Relaxed surfaces of KRh2LiPb5 (I4/mcm)

Miller indices refer to the conventional cell with roughly a = 7.5 Å, c = 16.4 Å. A slab's termination, or an adsorbate's site, needn't be the most stable one. Unless it was free, the lattice is the bulk crystal's, which may come from another functional.

A (001) slab (4 K, 4 Li, 20 Pb and 8 Rh atoms), relaxed in r2SCAN:
36
Lattice="7.4071 0 0 0 7.4071 0 0 0 32.8249" pbc="T T F"
K 0.281 0.326 7.936
Li 6.221 4.574 8.703
Pb 2.69 1.213 10.227
Pb 1.229 4.791 10.208
Pb 4.81 6.309 10.217
Pb 6.306 2.463 10.311
Rh 6.38 4.716 12.049
Pb 0.071 7.362 12.01
Rh 4.804 0.999 12.124
Rh 1.107 2.66 12.111
Pb 3.758 3.681 12.136
Rh 2.705 6.331 12.075
Pb 2.585 1.087 13.932
Pb 6.33 2.527 13.937
Pb 1.141 4.862 13.921
Pb 4.914 6.232 13.933
K 0.029 0.045 16.446
K 3.68 3.66 16.372
Li 7.381 3.77 16.402
Li 3.736 7.343 16.415
Pb 4.787 1.178 18.881
Pb 1.124 2.618 18.885
Pb 6.202 4.88 18.885
Pb 2.568 6.25 18.896
Pb 7.358 0.024 20.681
Rh 2.602 1.045 20.706
Rh 6.312 2.707 20.694
Rh 1.005 4.781 20.743
Pb 3.638 3.75 20.807
Rh 4.736 6.396 20.768
Pb 4.81 1.242 22.507
Pb 1.019 2.492 22.59
Pb 6.307 4.804 22.6
Pb 2.48 6.322 22.61
Li 4.895 6.539 24.114
K 3.428 3.379 24.881

A (217) slab (12 K, 12 Li, 60 Pb and 24 Rh atoms), relaxed in r2SCAN with the first 38 atoms held:
108
Lattice="14.5493 0 0 -1.8855 16.4551 0 0 0 27.2351" pbc="T T F"
Pb 2.808 3.527 11.542
Pb 14.015 3.273 11.737
Pb 10.672 3.019 11.931
K 5.797 5.666 12.231
Li 4.854 13.893 12.231
Pb 8.932 15.515 12.159
Pb 9.366 9.921 12.312
Rh 11.72 14.931 12.446
Pb 9.512 5.962 12.539
Rh 12.004 10.906 12.577
Pb 12.129 8.058 12.726
Rh 12.254 5.211 12.874
Pb 0.197 10.154 12.912
Rh 12.538 1.186 13.006
Pb 0.343 6.195 13.139
Li 4.854 2.223 13.22
K 3.912 10.451 13.22
Pb 0.777 0.602 13.293
Pb -0.963 13.098 13.52
Pb 10.244 12.844 13.715
Pb 6.901 12.59 13.909
Pb 7.047 8.63 14.137
Li 2.969 7.009 14.209
K 2.026 15.236 14.209
Pb 7.481 3.037 14.29
Rh 9.835 8.046 14.424
Pb 5.741 15.533 14.518
Rh 10.118 4.021 14.555
Pb 10.244 1.174 14.704
Pb 12.861 3.27 14.89
Rh 8.483 14.781 14.853
Rh 8.767 10.757 14.984
Pb 11.121 15.766 15.118
K 2.026 3.566 15.199
Li 1.083 11.794 15.199
Pb 11.555 10.172 15.271
Pb 11.701 6.213 15.499
Pb 8.358 5.959 15.693
Pb 5.54 0.58 8.014
Pb 2.421 0.193 8.134
Pb 1.174 12.92 8.18
K 11.818 2.967 8.335
Li 13.079 12.164 8.298
Pb 3.22 5.249 8.421
Pb 0.531 7.166 8.395
Pb 0.822 3.087 8.643
Pb 5.896 7.149 8.68
Rh 3.257 7.938 8.832
K 9.687 7.882 9.013
Rh 3.548 2.591 9.083
Pb 4.863 14.207 9.061
Pb 6.022 3.47 9.335
Pb 4.941 9.945 9.485
Rh 3.374 12.055 9.533
Li 9.944 14.79 9.595
Rh 2.361 14.88 9.637
Pb 1.467 10.016 9.665
Pb 12.593 9.795 9.92
Pb 12.682 5.988 10.148
K 7.587 12.249 10.243
Pb 13.305 0.426 10.387
Li 8.481 4.349 10.397
Rh 0.884 5.288 10.51
Rh 1.42 1.169 10.635
Pb 11.434 12.73 10.588
Pb -0.471 14.765 10.63
Rh -0.344 11.968 10.791
Pb 4.191 0.654 11.079
K 7.881 0.745 11.096
Rh -0.083 8.057 11.114
Li 6.997 8.731 11.216
Pb 2.684 7.307 11.344
Pb 2.14 12.993 11.697
Pb 5.073 5.508 15.528
Pb 3.841 12.702 15.645
Pb 5.129 1.887 16.137
Li 0.888 0.399 16.205
Rh 7.873 1.224 16.326
K 0.007 8.497 16.294
Pb 3.535 8.268 16.407
Rh 6.287 13.611 16.573
Rh 6.349 7.876 16.704
Pb 6.39 10.762 16.897
Pb 9.024 12.939 16.859
Li -0.503 5.02 16.956
Rh 6.819 3.984 17.056
Pb 8.989 8.793 17.053
K 12.941 13.29 17.207
Pb 9.598 3.324 17.308
Rh 3.451 10.677 17.469
Pb 7.81 15.839 17.48
Rh 2.132 13.315 17.603
Pb 4.416 15.437 17.731
Li 10.491 10.869 17.799
Pb 2.105 5.828 18.062
Rh 4.693 6.028 18.106
Pb 0.938 15.562 18.107
K 12.642 1.353 18.284
Rh 4.645 1.021 18.603
Pb 1.983 1.917 18.629
Pb 1.171 11.113 18.666
Pb 7.299 6.191 18.86
Pb 7.357 1.878 19.042
Pb 4.7 3.647 19.149
K 10.81 6.371 19.065
Pb 4.9 8.679 19.137
Pb 4.352 12.593 19.134
Li 7.055 13.453 19.069

A (103) slab (12 K, 12 Li, 60 Pb and 24 Rh atoms), relaxed in r2SCAN with the first 40 atoms held:
108
Lattice="7.4071 0 0 0 28.14 0 0 0 29.1935" pbc="T T F"
Li 0 10.869 12.325
K 3.704 10.869 12.325
K 0 24.939 12.325
Li 3.704 24.939 12.325
Pb 6.268 0.341 12.703
Pb 2.565 14.411 12.703
Rh 6.358 3.2 12.817
Rh 2.655 17.27 12.817
Pb 4.842 5.529 13.344
Pb 1.139 19.599 13.344
Pb 3.704 2.372 13.461
Pb 0 16.442 13.461
Pb 6.268 13.285 13.577
Pb 2.565 27.355 13.577
Rh 1.049 1.543 14.104
Rh 4.752 15.613 14.104
Pb 1.139 4.403 14.218
Pb 4.842 18.473 14.218
K 0 7.944 14.597
Li 3.704 7.944 14.597
Li 0 22.014 14.597
K 3.704 22.014 14.597
Pb 1.139 11.486 14.975
Pb 4.842 25.556 14.975
Rh 4.752 0.275 15.089
Rh 1.049 14.345 15.089
Pb 6.268 2.604 15.616
Pb 2.565 16.674 15.616
Pb 3.704 13.517 15.733
Pb 0 27.587 15.733
Pb 4.842 10.36 15.85
Pb 1.139 24.43 15.85
Rh 6.358 12.689 16.376
Rh 2.655 26.759 16.376
Pb 2.565 1.478 16.491
Pb 6.268 15.548 16.491
Li 0 5.02 16.869
K 3.704 5.02 16.869
K 0 19.09 16.869
Li 3.704 19.09 16.869
K 6.869 4.092 7.65
Li 1.619 19.132 8.213
Pb 2.959 21.568 8.287
Pb 6.334 7.488 8.364
Pb 0.55 25.946 8.92
Pb 3.44 8.595 9.016
Pb 3.89 11.934 8.982
Pb 0.037 22.636 9.017
Pb 2.551 5.464 9.128
Pb 0.901 10.657 9.113
Pb 6.156 19.638 9.139
Pb 4.912 24.847 9.089
Rh 2.39 24.125 9.327
Rh 5.75 10.088 9.402
K 6.878 13.827 9.811
Li 2.96 14.781 9.802
Li 6.89 0.341 9.873
Rh 4.855 22.331 10.036
K 3.317 27.967 9.958
Rh 0.902 8.149 10.146
Pb 4.791 3.276 10.403
Pb 1.044 17.306 10.401
Rh 4.81 6.143 10.535
Rh 1.134 20.222 10.569
Pb 3.683 19.347 11.033
Pb 7.404 5.37 11.089
Pb 1.103 2.241 11.295
Pb 4.849 16.284 11.329
Pb 2.442 22.531 11.516
Pb 5.953 8.498 11.594
Rh 2.652 4.485 11.831
Rh 6.355 18.573 11.817
Pb 2.626 7.313 12.024
Pb 6.346 21.399 12.045
Pb 2.643 8.56 17.148
Pb 6.33 22.646 17.169
Rh 2.652 11.386 17.376
Rh 6.356 25.474 17.363
Pb 2.249 21.461 17.599
Pb 6.145 7.428 17.677
Pb 1.146 13.675 17.865
Pb 4.806 27.718 17.899
Pb 3.701 24.589 18.104
Pb 7.387 10.611 18.161
Rh 4.838 9.737 18.625
Rh 1.107 23.816 18.659
Pb 4.747 12.653 18.792
Pb 1.087 26.683 18.791
Rh 4.605 21.81 19.048
K 7.021 1.992 19.236
Rh 1.151 7.628 19.158
Li 3.186 1.478 19.321
Li 6.663 15.178 19.391
K 3.175 16.132 19.382
Rh 2.047 19.871 19.792
Rh 6.093 5.834 19.866
Pb 1.209 5.112 20.105
Pb 2.452 10.321 20.054
Pb 4.605 19.301 20.081
Pb 6.254 24.495 20.065
Pb 3.741 7.323 20.177
Pb 0.187 18.024 20.211
Pb 7.143 21.363 20.177
Pb 4.253 4.013 20.273
Pb 2.63 22.471 20.829
Pb 6.663 8.391 20.906
Li 5.322 10.827 20.98
K 3.166 25.867 21.544
